Relaxed point defects in NiMoO4 (P2/c)

Each is one defect in a periodic cell, named by the atoms that it adds and removes. Nearby atoms may have rearranged, and its site needn't be the most stable one. Unless it was free, the lattice is the bulk crystal's, which may come from another functional.

One O vacancy (Mo16Ni16O63, net moment 0.1 μB), relaxed in r2SCAN:
95
Lattice="-9.1411 -5.6671 -0.1022 18.2823 0 0.2044 0.0411 5.6671 9.7164" pbc="T T T"
O -5.711 -3.596 0.35
O -1.023 -0.596 0.324
O -1.228 -3.428 0.389
O 3.574 -0.639 0.373
O 3.376 -3.509 0.486
O 7.967 -3.51 0.541
O 8.213 -0.596 0.494
O 12.685 -0.618 0.466
Mo -0.082 -4.538 1.126
Mo -4.524 -4.656 1.188
Ni -2.313 -1.895 1.199
Ni 2.29 -1.936 1.241
Mo 4.562 -4.605 1.265
Mo 9.166 -4.586 1.325
Ni 11.577 -2.048 1.261
Ni 6.872 -1.927 1.293
O -3.331 -3.517 1.944
O 1.175 -3.583 1.983
O 5.747 -3.514 2.042
O 10.352 -3.462 2.079
O 1.031 -0.609 2.117
O 5.608 -0.62 2.178
O 14.73 -0.593 2.265
O -5.736 -2.145 2.782
O 8.278 0.518 2.816
O -0.989 0.63 2.753
O 3.569 0.615 2.818
O -1.165 -2.157 2.866
O 3.379 -2.159 2.916
O 7.965 -2.156 2.933
O 12.657 0.594 2.876
Mo -4.555 -1.056 3.589
Mo 0.014 -1.045 3.643
Mo 4.559 -1.057 3.702
Ni 6.87 1.945 3.734
Ni 2.305 1.952 3.667
Ni 11.423 1.924 3.767
Ni 16.003 1.949 3.805
Mo 9.023 -1.074 3.922
O -3.36 -2.146 4.369
O 1.201 -2.143 4.418
O 5.76 -2.148 4.471
O 10.366 -2.109 4.506
O 1.037 0.635 4.55
O 5.615 0.621 4.604
O 10.138 0.6 4.682
O 14.737 0.617 4.674
O -5.572 -0.619 5.111
O -0.986 -0.605 5.187
O 3.572 -0.609 5.235
O -1.169 2.171 5.295
O 3.411 2.164 5.345
O 8.054 -0.613 5.392
O 7.98 2.148 5.407
O 12.531 2.138 5.436
Ni -6.826 -1.917 6.002
Ni -2.257 -1.922 6.053
Ni 2.33 -1.934 6.089
Mo 0.017 1.075 6.067
Mo 4.602 1.075 6.126
Ni 6.832 -1.949 6.175
Mo 13.726 1.04 6.212
Mo 9.185 1.093 6.224
O 1.208 2.164 6.847
O -3.518 -0.611 6.898
O 5.792 2.164 6.906
O 1.077 -0.606 6.985
O 5.611 -0.601 7.026
O 14.907 2.144 6.997
O 10.366 2.194 6.975
O 10.174 -0.595 7.082
O -5.558 0.604 7.541
O -0.966 0.622 7.622
O 3.585 0.632 7.656
O 8.167 0.645 7.746
O -1.168 3.529 7.733
O 3.423 3.531 7.774
O 8.006 3.54 7.848
O 12.563 3.516 7.869
Ni -2.287 1.931 8.444
Ni 2.335 1.967 8.519
Mo 0.014 4.623 8.516
Ni 6.887 1.946 8.593
Ni 11.495 1.914 8.638
Mo 4.627 4.623 8.559
Mo 9.226 4.615 8.59
Mo 13.741 4.619 8.648
O -3.477 0.581 9.328
O 1.212 3.526 9.285
O 5.818 3.512 9.329
O 1.08 0.634 9.435
O 10.399 3.537 9.398
O 14.922 3.524 9.431
O 5.614 0.624 9.455
O 10.21 0.621 9.521
